Relaxed surfaces of TlInSe2 (Fd-3m)

Miller indices refer to the conventional cell with roughly a = 12.1 Å. A slab's termination, or an adsorbate's site, needn't be the most stable one. Unless it was free, the lattice is the bulk crystal's, which may come from another functional.

A (100) slab (8 In, 16 Se and 8 Tl atoms), relaxed in r2SCAN:
32
Lattice="8.4725 0 0 0 8.4725 0 0 0 23.7238" pbc="T T F"
Se 0.348 0 7.113
Se 3.888 0 7.113
Tl 6.354 2.071 7.134
Tl 6.354 6.402 7.134
Se 0.282 4.236 7.489
Se 3.954 4.236 7.489
In 2.118 2.057 7.695
In 2.118 6.415 7.695
Tl 4.296 0 10.214
Tl 8.412 0 10.214
In 4.273 4.236 10.277
In 8.435 4.236 10.277
Se 2.118 2.372 10.355
Se 6.354 2.388 10.433
Se 2.118 6.101 10.355
Se 6.354 6.085 10.433
Se 4.506 4.236 13.291
Se 8.203 4.236 13.291
Se 4.49 0 13.369
Se 8.219 0 13.369
In 6.354 2.155 13.447
In 6.354 6.317 13.447
Tl 2.118 2.178 13.509
Tl 2.118 6.294 13.509
In 0.061 0 16.028
In 4.175 0 16.028
Se 6.354 1.836 16.235
Se 6.354 6.637 16.235
Se 2.118 1.77 16.611
Tl 0.047 4.236 16.59
Tl 4.189 4.236 16.59
Se 2.118 6.703 16.611

A (100) slab (8 In, 16 Se and 8 Tl atoms), relaxed in r2SCAN:
32
Lattice="8.4725 0 0 0 8.4725 0 0 0 26.3819" pbc="T T F"
Tl 6.354 6.565 7.305
Se 4.576 4.169 7.613
Se 8.133 4.169 7.613
In 2.118 4.454 8.01
Tl 0.071 0.209 9.801
Tl 4.165 0.209 9.801
Se 2.118 2.602 10.113
Se 2.118 6.185 10.066
In 4.389 4.343 10.425
In 8.32 4.343 10.425
Se 6.354 2.406 10.519
Se 6.354 6.303 10.46
Se 4.48 0.16 13.166
Se 8.228 0.16 13.166
Tl 2.118 2.269 13.212
In 6.354 2.276 13.19
Se 4.48 4.396 13.216
Se 8.228 4.396 13.216
Tl 2.118 6.505 13.17
In 6.354 6.512 13.192
Se 6.354 2.067 15.922
Se 6.354 6.642 15.863
In 4.389 0.106 15.957
In 8.32 0.106 15.957
Se 2.118 1.949 16.316
Se 2.118 6.838 16.269
Tl 0.071 4.445 16.581
Tl 4.165 4.445 16.581
In 2.118 0.218 18.372
Se 4.576 8.406 18.769
Se 8.133 8.406 18.769
Tl 6.354 2.329 19.077

A (110) slab (12 In, 24 Se and 12 Tl atoms), relaxed in r2SCAN:
48
Lattice="8.4725 0 0 0 11.9819 0 0 0 27.1087" pbc="T T F"
Tl 0 0 7.041
Se 8.306 3.374 7.35
Se 0.167 8.608 7.35
In 0 5.991 8.002
Tl 2.628 3.088 8.665
Tl 5.844 8.894 8.665
Se 6.199 5.694 9.227
Se 2.273 6.288 9.227
Se 6.445 0.188 9.374
Se 2.028 11.794 9.374
In 6.766 3.01 9.534
In 1.706 8.972 9.534
In 0 0 11.316
In 4.236 0 11.282
Se 4.588 2.808 11.303
Se 3.884 9.174 11.303
Se 0.023 2.809 11.535
Se 8.45 9.173 11.535
Tl 0 5.991 11.578
Tl 4.236 5.991 11.57
Se 6.354 0.184 13.179
Se 2.118 11.798 13.179
Tl 2.402 2.995 13.554
In 6.457 2.995 13.554
In 2.015 8.986 13.554
Tl 6.07 8.986 13.554
Se 6.354 5.807 13.93
Se 2.118 6.175 13.93
Tl 0 0 15.531
Tl 4.236 0 15.538
Se 0.023 3.182 15.574
Se 8.45 8.8 15.574
Se 4.588 3.183 15.806
In 0 5.991 15.793
In 4.236 5.991 15.827
Se 3.884 8.799 15.806
In 6.766 2.981 17.574
In 1.706 9.001 17.574
Se 6.445 5.803 17.735
Se 2.028 6.179 17.735
Se 6.199 0.297 17.882
Se 2.273 11.685 17.882
Tl 2.628 2.903 18.444
Tl 5.844 9.079 18.444
In 0 0 19.107
Se 8.306 2.617 19.759
Se 0.167 9.365 19.759
Tl 0 5.991 20.068

A (210) slab (16 In, 32 Se and 16 Tl atoms), relaxed in r2SCAN with the first 24 atoms held:
64
Lattice="11.9819 0 0 -5.991 13.3962 0 0 0 25.4187" pbc="T T F"
Se -0.169 7.962 11.219
In 0 1.34 11.445
Tl 5.991 1.34 11.445
Se 2.827 1.566 11.37
In -2.995 8.038 11.445
Tl 2.995 8.038 11.445
Se 9.155 1.113 11.521
Se 6.16 8.113 11.672
Se 0.169 3.943 12.558
Se 3.164 10.943 12.709
In 2.995 4.019 12.785
Tl 8.986 4.019 12.785
Tl 0 10.717 12.785
In 5.991 10.717 12.785
Se -3.164 10.491 12.86
Se 5.822 4.094 13.011
Se 5.822 13.321 13.898
Se 8.818 6.924 14.049
Tl 2.995 0 14.124
In 8.986 0 14.124
Tl 0 6.698 14.124
In 5.991 6.698 14.124
Se 3.164 6.472 14.2
Se 6.16 0.075 14.351
Tl 3.414 6.017 6.931
Se 6.958 6.368 6.913
Se 4.128 3.069 7.127
Se -0.089 6.862 7.562
In -2.73 6.889 7.877
Tl 6.055 9.056 8.428
Se 2.899 9.505 8.633
Tl 8.875 2.559 8.843
Se -2.716 9.304 8.931
Se -0.054 2.789 8.991
In 0.23 9.318 8.982
In 2.574 2.893 9.057
Tl 6.054 4.507 9.087
Se 0.415 11.951 9.71
In 0.011 5.425 9.997
Se 9.254 5.483 10.119
Tl -2.904 12.093 10.06
Se 2.793 5.285 10.193
In 3.074 11.721 10.193
Se 5.83 12.161 10.268
In 6.036 2.881 15.322
Tl -0.157 2.642 15.432
Se 8.657 2.461 15.521
Se 0.065 9.293 15.541
Se 6.364 9.438 15.501
Se 3.379 2.843 15.734
In -2.841 9.288 15.661
Tl 3.224 9.383 15.728
In 0.126 11.815 16.389
In 3.086 5.406 16.631
Se 5.951 5.491 16.619
Se 2.684 12.23 16.723
Se -2.453 11.755 16.824
Tl 6.171 12.216 16.838
Se 0.357 5.074 16.979
Tl 9.095 4.971 17.55
In 0.171 7.581 17.632
Se -2.378 7.997 18.062
Se 2.738 7.491 18.314
Tl 6.113 8.039 18.284
